Relaxed structures: P-6m2 TaN(10-10) on P63/mcm Ti5Si3(10-10)

9 cells of TaN(10-10) on 2 of Ti5Si3(10-10), with [1-219] along [1-213]; the film is strained by +3.0% and −2.9% in the plane and +0.0% along its normal. The learned potential PET-MAD placed the film on the substrate, for up to three pairs of terminations. DFT then relaxed up to 6 Å on each side of the interface, with the rest of the substrate held and the rest of the film rigid, and the same atoms of each slab alone.

The interface (45 N, 24 Si, 45 Ta and 40 Ti atoms), relaxed in r2SCAN+rVV10:
154
Lattice="5.1035 7.44 0 -5.1035 7.44 0 0 0 38.4" pbc="T T F"
Si 1.265 2.915 7.338
Si -1.266 4.53 7.339
Si 1.265 10.356 7.338
Si -1.266 11.97 7.339
Ti -1.284 1.917 7.441
Ti 1.281 5.529 7.441
Ti -1.284 9.357 7.441
Ti 1.281 12.969 7.441
Ti -1.275 6.496 8.921
Ti 3.829 6.496 8.921
Ti -3.829 8.384 8.921
Ti 1.275 8.384 8.921
Ti -2.551 3.721 9.482
Ti 0 3.72 9.49
Ti 2.552 3.721 9.482
Ti 0 11.16 9.49
Si -3.827 5.991 9.871
Si 1.276 5.991 9.871
Si -1.277 8.889 9.871
Si 3.826 8.889 9.871
Si 1.278 2.254 11.247
Si -1.275 5.185 11.248
Si 1.278 9.694 11.247
Si -1.275 12.625 11.248
Ti 0 0 11.639
Ti -2.551 7.44 11.638
Ti 0 7.44 11.639
Ti 2.552 7.44 11.638
Ti -1.276 2.79 12.156
Ti 1.276 4.65 12.156
Ti -1.276 10.23 12.156
Ti 1.276 12.09 12.156
Ti -1.274 5.573 13.78
Si -3.81 6.637 13.773
Si 1.268 6.639 13.763
Si -1.265 8.246 13.773
Si 3.842 8.265 13.76
Ti -3.81 9.312 13.778
Ti 1.286 9.332 13.798
Ti -1.261 13.018 13.78
Ti -1.239 2.83 15.34
Ti 1.288 4.63 15.318
Ti -1.247 10.26 15.311
Ti 1.304 12.085 15.343
Ti 0.002 0.022 15.886
Ti -2.537 7.446 15.94
Ti 0.029 7.47 15.913
Ti 2.565 7.456 15.869
Si 1.29 2.308 16.304
Si -1.198 5.169 16.312
Si -1.268 12.572 16.303
Si 1.334 9.771 16.366
Si -3.93 5.967 17.62
Si 1.282 5.964 17.587
Si 3.82 8.935 17.619
Si -1.181 8.996 17.587
Ti 2.485 3.64 18.304
Ti 0.053 3.73 18.292
Ti -2.362 3.913 18.281
Ti 3.758 6.496 18.445
Ti 0.045 11.19 18.356
Ti -1.353 6.547 18.515
Ti -3.703 8.387 18.514
Ti 1.258 8.356 18.512
N -1.008 3.121 20.151
N 1.341 4.576 20.15
N -2.564 5.482 20.168
N -0.344 7.19 20.186
N -2.158 9.705 20.23
N -4.354 8.014 20.327
N 0.185 11.304 20.321
N 3.621 6.378 20.365
N 1.848 8.803 20.356
Ta -0.64 5.087 20.937
Ta 0.505 13.369 20.948
Ta 1.024 2.638 20.97
Ta 1.618 6.745 20.973
Ta -2.359 7.593 20.977
Ta 3.854 8.443 20.955
Ta -0.131 9.265 20.983
Ta 2.154 10.888 21.005
Ta -1.794 11.726 20.977
N -0.111 1.806 22.672
N 2.169 3.461 22.687
N -1.795 4.284 22.676
N 0.48 5.933 22.663
N -3.494 6.753 22.674
N 2.743 7.593 22.68
N -1.23 8.423 22.679
N 1.024 10.065 22.697
N -0.646 12.563 22.682
Ta 0.186 3.873 23.516
Ta 2.459 5.527 23.518
Ta -1.508 6.347 23.512
Ta 4.728 7.178 23.513
Ta 0.754 8.003 23.517
Ta -3.218 8.833 23.518
Ta 3.023 9.655 23.521
Ta -0.95 10.489 23.524
Ta 1.322 12.142 23.52
N -0.946 3.045 25.214
N 1.322 4.699 25.214
N -2.647 5.525 25.214
N 3.591 6.352 25.214
N -0.379 7.179 25.214
N -4.348 8.005 25.214
N 1.889 8.832 25.214
N -2.08 9.659 25.214
N 0.188 11.312 25.214
Ta 1.038 2.632 26.056
Ta -0.663 5.112 26.056
Ta 1.605 6.766 26.056
Ta -2.364 7.592 26.056
Ta 3.873 8.419 26.056
Ta -0.096 9.246 26.056
Ta 2.172 10.899 26.056
Ta -1.797 11.725 26.056
Ta 0.471 13.379 26.056
N -0.098 1.807 27.741
N 2.17 3.46 27.741
N -1.799 4.287 27.741
N 0.469 5.94 27.741
N -3.501 6.767 27.741
N 2.737 7.593 27.741
N -1.232 8.42 27.741
N 1.036 10.073 27.741
N -0.665 12.553 27.741
Ta 0.187 3.875 28.587
Ta 2.455 5.528 28.587
Ta -1.514 6.355 28.587
Ta 4.724 7.182 28.587
Ta 0.754 8.008 28.587
Ta -3.215 8.835 28.587
Ta 3.023 9.662 28.587
Ta -0.947 10.488 28.587
Ta 1.321 12.142 28.587
N -0.951 3.051 30.278
N 1.317 4.704 30.278
N -2.652 5.531 30.278
N 3.585 6.358 30.278
N -0.384 7.184 30.278
N -4.353 8.011 30.278
N 1.884 8.838 30.278
N -2.085 9.664 30.278
N 0.183 11.318 30.278
Ta 1.038 2.64 31.101
Ta -0.664 5.12 31.101
Ta 1.605 6.773 31.101
Ta -2.365 7.6 31.101
Ta 3.873 8.426 31.101
Ta -0.096 9.253 31.101
Ta 2.172 10.906 31.101
Ta -1.798 11.733 31.101
Ta 0.471 13.386 31.101

The strained slab of P-6m2 TaN(10-10) alone (45 N and 45 Ta atoms), relaxed in r2SCAN+rVV10:
90
Lattice="5.1035 7.44 0 -5.1035 7.44 0 0 0 24" pbc="T T F"
N -0.909 3.085 6.625
N 1.36 4.738 6.626
N -2.61 5.565 6.625
N 3.628 6.392 6.627
N -0.342 7.218 6.625
N -4.311 8.045 6.625
N 1.927 8.872 6.625
N -2.043 9.698 6.627
N 0.226 11.351 6.625
Ta 1.076 2.672 7.221
Ta -0.625 5.152 7.221
Ta 1.643 6.805 7.221
Ta -2.326 7.632 7.221
Ta 3.912 8.459 7.221
Ta -0.058 9.285 7.221
Ta 2.21 10.938 7.221
Ta -1.759 11.765 7.221
Ta 0.509 13.419 7.221
N -0.058 1.845 8.97
N 2.21 3.498 8.97
N -1.759 4.325 8.97
N 0.509 5.978 8.97
N -3.46 6.805 8.97
N 2.777 7.631 8.97
N -1.192 8.458 8.97
N 1.076 10.111 8.97
N -0.625 12.591 8.97
Ta 0.225 3.912 9.809
Ta 2.494 5.565 9.809
Ta -1.476 6.392 9.809
Ta 4.762 7.218 9.809
Ta 0.792 8.045 9.809
Ta -3.177 8.872 9.809
Ta 3.061 9.698 9.809
Ta -0.909 10.525 9.809
Ta 1.359 12.178 9.809
N -0.909 3.086 11.508
N 1.359 4.739 11.508
N -2.611 5.566 11.508
N 3.627 6.392 11.508
N -0.342 7.219 11.508
N -4.312 8.046 11.508
N 1.926 8.872 11.508
N -2.043 9.699 11.508
N 0.225 11.352 11.508
Ta 1.075 2.672 12.35
Ta -0.627 5.152 12.35
Ta 1.642 6.806 12.35
Ta -2.328 7.632 12.35
Ta 3.91 8.459 12.35
Ta -0.06 9.286 12.35
Ta 2.209 10.939 12.35
Ta -1.761 11.766 12.35
Ta 0.507 13.419 12.35
N -0.062 1.847 14.035
N 2.207 3.501 14.035
N -1.763 4.327 14.035
N 0.505 5.981 14.035
N -3.464 6.807 14.035
N 2.773 7.634 14.035
N -1.196 8.46 14.035
N 1.072 10.114 14.035
N -0.629 12.594 14.035
Ta 0.224 3.915 14.881
Ta 2.492 5.569 14.881
Ta -1.477 6.395 14.881
Ta 4.76 7.222 14.881
Ta 0.791 8.049 14.881
Ta -3.179 8.875 14.881
Ta 3.059 9.702 14.881
Ta -0.91 10.529 14.881
Ta 1.358 12.182 14.881
N -0.915 3.091 16.572
N 1.354 4.745 16.572
N -2.616 5.571 16.572
N 3.622 6.398 16.572
N -0.347 7.225 16.572
N -4.317 8.051 16.572
N 1.921 8.878 16.572
N -2.049 9.705 16.572
N 0.22 11.358 16.572
Ta 1.074 2.68 17.395
Ta -0.627 5.16 17.395
Ta 1.641 6.813 17.395
Ta -2.328 7.64 17.395
Ta 3.909 8.467 17.395
Ta -0.06 9.293 17.395
Ta 2.208 10.947 17.395
Ta -1.761 11.773 17.395
Ta 0.507 13.427 17.395

The interface (45 N, 24 Si, 45 Ta and 40 Ti atoms), relaxed in r2SCAN+rVV10:
154
Lattice="5.1035 7.44 0 -5.1035 7.44 0 0 0 38.4" pbc="T T F"
Si 1.276 2.251 7.296
Si -1.277 5.204 7.295
Si 1.276 9.691 7.296
Si -1.277 12.644 7.295
Ti 0.001 0.006 7.664
Ti -2.553 7.449 7.667
Ti 0 7.446 7.664
Ti 2.55 7.449 7.667
Ti 1.278 4.681 8.138
Ti 1.278 12.121 8.138
Ti -1.27 2.777 8.154
Ti -1.27 10.217 8.154
Ti 1.277 1.898 9.833
Ti -1.278 5.544 9.834
Si -3.829 6.625 9.797
Si 1.274 6.625 9.797
Si -1.274 8.258 9.799
Si 3.83 8.258 9.799
Ti 1.277 9.338 9.833
Ti -1.278 12.984 9.834
Ti -1.277 2.793 11.413
Ti 1.274 4.647 11.411
Ti -1.277 10.233 11.413
Ti 1.274 12.087 11.411
Ti 0.001 0 11.941
Ti -2.552 7.441 11.94
Ti 0.001 7.44 11.941
Ti 2.552 7.441 11.94
Si 1.276 2.261 12.322
Si -1.276 5.179 12.322
Si 1.276 9.701 12.322
Si -1.276 12.619 12.322
Si -3.828 5.981 13.711
Si 1.276 5.981 13.711
Si -1.276 8.899 13.711
Si 3.828 8.899 13.711
Ti -0.009 3.738 14.107
Ti 2.551 3.72 14.064
Ti 0.007 11.143 14.108
Ti 2.551 11.16 14.159
Ti -1.303 6.517 14.648
Ti 3.86 6.489 14.607
Ti -3.86 8.391 14.604
Ti 1.301 8.362 14.648
Ti -1.288 1.915 16.215
Si 1.306 2.993 16.214
Ti 1.265 5.648 16.215
Ti -1.268 9.231 16.215
Si -1.311 11.886 16.215
Ti 1.281 12.963 16.215
Si -1.253 4.573 16.321
Si 1.249 10.306 16.321
Ti 3.88 6.681 17.379
Ti -3.894 8.194 17.373
Ti -1.231 6.314 18.245
Ti 1.22 8.566 18.246
Ti 0.142 3.891 18.444
Ti -0.15 10.987 18.445
Ti 2.547 3.72 18.464
Ti 2.548 11.16 18.549
Si 1.512 6.129 18.613
Si -1.53 8.752 18.611
Si -3.963 5.93 18.681
Si 3.955 8.95 18.681
N 1.387 2.948 20.229
N -0.331 5.343 20.204
N 1.956 7.013 20.202
N -1.964 7.867 20.202
N 0.322 9.537 20.204
N -1.396 11.933 20.228
N -4.259 6.233 20.409
N 4.25 8.647 20.409
N 2.547 11.16 20.493
Ta 1.692 4.93 21.023
Ta -2.258 5.765 21.045
Ta 3.956 6.593 21.025
Ta -0.004 7.44 20.99
Ta -3.965 8.287 21.023
Ta 2.249 9.116 21.045
Ta -1.7 9.949 21.023
Ta -0.589 3.306 21.08
Ta 0.58 11.574 21.08
N 0.562 4.14 22.738
N 2.834 5.788 22.712
N -1.131 6.621 22.716
N 5.099 7.44 22.726
N 1.122 8.259 22.716
N -2.843 9.092 22.712
N -0.571 10.741 22.738
N -3.403 4.972 22.777
N 3.394 9.908 22.777
Ta 0.282 2.062 23.58
Ta 2.547 3.72 23.573
Ta -1.422 4.55 23.589
Ta 0.843 6.206 23.561
Ta -3.122 7.03 23.57
Ta 3.113 7.85 23.571
Ta -0.852 8.675 23.561
Ta 1.413 10.33 23.589
Ta -0.291 12.819 23.58
N 1.413 2.894 25.269
N -0.288 5.374 25.269
N 1.98 7.027 25.269
N -1.989 7.854 25.269
N 4.248 8.68 25.269
N 0.279 9.507 25.269
N 2.547 11.16 25.269
N -1.422 11.987 25.269
N 0.846 13.64 25.269
Ta -0.572 3.307 26.111
Ta 1.696 4.96 26.111
Ta -2.274 5.787 26.111
Ta 3.964 6.614 26.111
Ta -0.005 7.44 26.111
Ta -3.975 8.267 26.111
Ta 2.263 9.094 26.111
Ta -1.707 9.92 26.111
Ta 0.562 11.574 26.111
N 0.56 4.135 27.796
N 2.828 5.788 27.796
N -1.142 6.615 27.796
N 5.096 7.442 27.796
N 1.127 8.268 27.796
N -2.843 9.095 27.796
N 3.395 9.922 27.796
N -0.575 10.748 27.796
N 1.694 12.402 27.796
Ta 0.278 2.07 28.642
Ta 2.546 3.723 28.642
Ta -1.423 4.55 28.642
Ta 0.845 6.203 28.642
Ta -3.124 7.03 28.642
Ta 3.113 7.857 28.642
Ta -0.856 8.683 28.642
Ta 1.412 10.337 28.642
Ta -0.289 12.816 28.642
N 1.408 2.899 30.333
N -0.293 5.379 30.333
N 1.975 7.033 30.333
N -1.994 7.859 30.333
N 4.243 8.686 30.333
N 0.274 9.513 30.333
N 2.542 11.166 30.333
N -1.427 11.993 30.333
N 0.841 13.646 30.333
Ta -0.573 3.315 31.156
Ta 1.695 4.968 31.156
Ta -2.274 5.795 31.156
Ta 3.964 6.621 31.156
Ta -0.006 7.448 31.156
Ta -3.975 8.274 31.156
Ta 2.263 9.101 31.156
Ta -1.707 9.928 31.156
Ta 0.561 11.581 31.156

The interface (45 N, 24 Si, 45 Ta and 40 Ti atoms), relaxed in r2SCAN+rVV10:
154
Lattice="5.1035 7.44 0 -5.1035 7.44 0 0 0 38.4" pbc="T T F"
Ti -1.278 6.434 7.346
Ti 3.826 6.434 7.346
Ti -3.827 8.451 7.346
Ti 1.276 8.451 7.346
Ti 0.002 3.72 7.774
Ti 2.549 3.721 7.772
Ti 0.002 11.16 7.774
Ti 2.549 11.162 7.772
Si -3.828 5.988 7.995
Si 1.275 5.988 7.995
Si -1.275 8.893 7.991
Si 3.829 8.893 7.991
Si 1.278 2.285 9.537
Si -1.275 5.155 9.536
Si 1.278 9.725 9.537
Si -1.275 12.595 9.536
Ti 0 0.001 9.834
Ti -2.551 7.44 9.832
Ti 0 7.441 9.834
Ti 2.552 7.44 9.832
Ti -1.276 2.781 10.418
Ti 1.276 4.658 10.418
Ti -1.275 10.221 10.418
Ti 1.276 12.098 10.418
Ti 1.276 1.86 12.004
Ti -1.276 5.58 12.004
Ti 3.828 5.58 12.004
Si -3.828 6.638 12.004
Si 1.276 6.638 12.004
Si -1.276 8.242 12.004
Si 3.828 8.242 12.004
Ti 1.276 9.3 12.004
Ti -1.28 2.798 13.598
Ti 1.281 4.643 13.598
Ti -1.284 10.241 13.583
Ti 1.286 12.08 13.584
Ti 0 0.004 14.124
Ti -2.551 7.44 14.133
Ti 0.001 7.436 14.124
Ti 2.553 7.441 14.135
Si 1.258 9.723 14.527
Si -1.256 12.598 14.526
Si 1.26 2.281 14.558
Si -1.258 5.159 14.559
Si -3.815 5.964 15.855
Si 1.252 5.969 15.877
Si -1.285 8.917 15.854
Si 3.853 8.911 15.879
Ti 2.562 3.751 16.367
Ti 2.545 11.129 16.37
Ti 0.002 11.161 16.423
Ti 0.001 3.72 16.512
Ti 3.837 6.517 16.743
Ti 1.268 8.363 16.746
Ti -1.278 6.527 16.823
Ti -3.822 8.355 16.823
Ti -3.885 5.936 18.382
Ti 1.105 5.869 18.418
Ti -1.215 8.95 18.378
Ti 4.002 9.009 18.422
Si 1.505 2.903 18.486
Si -1.498 4.541 18.487
Si 1.325 10.254 18.501
Si -1.321 12.067 18.5
N 2.565 7.451 20.242
N 0.86 9.983 20.237
N -0.837 12.353 20.232
N -0.323 1.662 20.298
N 1.931 3.271 20.252
N -1.912 4.182 20.253
N 0.344 5.793 20.298
N -3.686 6.589 20.258
N -1.397 8.306 20.258
Ta -1.677 6.237 20.929
Ta 4.528 7.044 20.944
Ta 0.598 7.852 20.943
Ta -3.405 8.658 20.93
Ta 0.011 3.728 21.008
Ta 2.288 5.386 20.999
Ta 2.837 9.51 21.002
Ta -1.14 10.337 20.997
Ta 1.161 11.998 20.998
N -1.125 2.907 22.685
N 1.147 4.549 22.684
N -2.814 5.393 22.664
N 3.423 6.213 22.671
N -0.552 7.042 22.654
N -4.53 7.854 22.655
N 1.702 8.682 22.672
N -2.268 9.503 22.663
N 0.01 11.168 22.678
Ta 0.862 2.481 23.511
Ta -0.84 4.975 23.511
Ta 1.428 6.625 23.515
Ta -2.541 7.448 23.5
Ta 3.697 8.271 23.516
Ta -0.274 9.099 23.51
Ta 1.995 10.758 23.518
Ta -1.973 11.578 23.517
Ta 0.296 13.237 23.511
N -0.273 1.661 25.207
N 1.995 3.315 25.207
N -1.974 4.141 25.207
N 0.294 5.795 25.207
N -3.675 6.621 25.207
N 2.562 7.448 25.207
N -1.407 8.275 25.207
N 0.861 9.928 25.207
N -0.84 12.408 25.207
Ta 0.01 3.728 26.049
Ta 2.278 5.381 26.049
Ta -1.691 6.208 26.049
Ta 4.546 7.035 26.049
Ta 0.577 7.862 26.049
Ta -3.392 8.688 26.049
Ta 2.845 9.515 26.049
Ta -1.124 10.341 26.049
Ta 1.144 11.995 26.049
N -1.126 2.903 27.734
N 1.142 4.556 27.734
N -2.828 5.383 27.734
N 3.41 6.21 27.734
N -0.559 7.036 27.734
N -4.529 7.863 27.734
N 1.709 8.69 27.734
N -2.26 9.516 27.734
N 0.008 11.169 27.734
Ta 0.86 2.491 28.58
Ta -0.841 4.971 28.58
Ta 1.427 6.624 28.58
Ta -2.542 7.451 28.58
Ta 3.696 8.278 28.58
Ta -0.274 9.104 28.58
Ta 1.994 10.758 28.58
Ta -1.975 11.584 28.58
Ta 0.293 13.238 28.58
N -0.278 1.667 30.271
N 1.99 3.321 30.271
N -1.979 4.147 30.271
N 0.289 5.8 30.271
N -3.68 6.627 30.271
N 2.557 7.454 30.271
N -1.412 8.28 30.271
N 0.856 9.934 30.271
N -0.845 12.414 30.271
Ta 0.01 3.736 31.094
Ta 2.278 5.389 31.094
Ta -1.692 6.216 31.094
Ta 4.546 7.042 31.094
Ta 0.577 7.869 31.094
Ta -3.393 8.696 31.094
Ta 2.845 9.522 31.094
Ta -1.125 10.349 31.094
Ta 1.144 12.002 31.094
